Computed properties of Fe3MgSn2 (P6/mmm)

Fe3MgSn2 was derived from Fe3InSn2 (P6/mmm; itself a constructed crystal) by replacing In by Mg.

Our DFT code relaxed the cell in PBEsol, with our DFT code's soft PAW datasets, plane waves to 420 eV, Gaussian smearing of 0.1 eV. A copy was also relaxed with the hybrid HSE06 (our DFT code), the machine-learned potential MACE-MPA-0 and r2SCAN (VASP).

Computing times, on virtual CPUs of a shared AMD EPYC server
Method | k-points | One run
PBEsol (our DFT code) | 9×9×9 | 55 s on 1 CPU
r2SCAN (VASP) | 9×9×9 | not given
HSE06 (our DFT code) | 7×7×7 | 46 s on 8 CPUs
HSE12s (our DFT code) | 7×7×7 | 55 s on 12 CPUs
MACE-MPA-0 | n/a | under 1 s on 1 CPU
PBEsol+DMFT (w2dynamics) | 10×10×10 | not given
One run is the wall time to compute the 6-atom cell from scratch, at fixed geometry with those k-points, plus any analysis of its bands, orbitals and charges, which differs between methods. DMFT's k-points and times are for primitive cells, which can have fewer atoms, and one run covers its bands and all the iterations of its loop.

HSE06 tends to make a metal's bands too wide and its moments too large, so a GGA is often nearer to measurement. The density of states is a broadened average over interpolated bands, and can be 20% or more from the value at the Fermi level itself. Bulk Fe3MgSn2 was computed with parallel spins. At its relaxed geometry under PBEsol, the lower of two antiparallel starts ends within 15 meV per magnetic atom, so the true order is left open.

Property | Method and value
Formation energy (eV/atom) | PBEsol gives 0.065, MACE-MPA-0 gives 0.091
Spin moment per atom (μB) | PBEsol gives 0.89, HSE06 gives 1.31, r2SCAN gives 1.13
Volume per atom (Å³) | PBEsol gives 16.96, MACE-MPA-0 gives 17.90
Bulk modulus (GPa) | PBEsol gives 112, MACE-MPA-0 gives 91
Density of states at E_F (states/eV per atom) | PBEsol gives 0.66, HSE06 gives 0.44, r2SCAN gives 0.62
Shear modulus (GPa) | PBEsol gives 58, MACE-MPA-0 gives 43
Debye temperature from elasticity (K) | PBEsol gives 371, MACE-MPA-0 gives 324

It has no band gap in PBEsol, and the states at the Fermi level are mainly Fe d. It has none in HSE06 or HSE12s either. Dynamical mean-field theory (PBEsol+DMFT in w2dynamics; U = 6.6 eV and J = 0.82 eV on Fe d) describes the paramagnet at 600 K. Such results depend on U and J. The paramagnet is a metal whose quasiparticles are damped, so its mass enhancement is rough. It has a mass enhancement of 4.2 and unscreened d moments of up to 1.6 μB.

At 0 K, PBEsol finds no imaginary vibration at the zone centre, though r2SCAN finds a vibration that is very soft or unstable. In PBEsol it is unstable against its elements.

Hexagonal, P6/mmm (No. 191), with a = 5.221 Å, c = 4.310 Å
Fe 3f (0, 1/2, 0)
Mg 1a (0, 0, 0)
Sn 2d (1/3, 2/3, 1/2)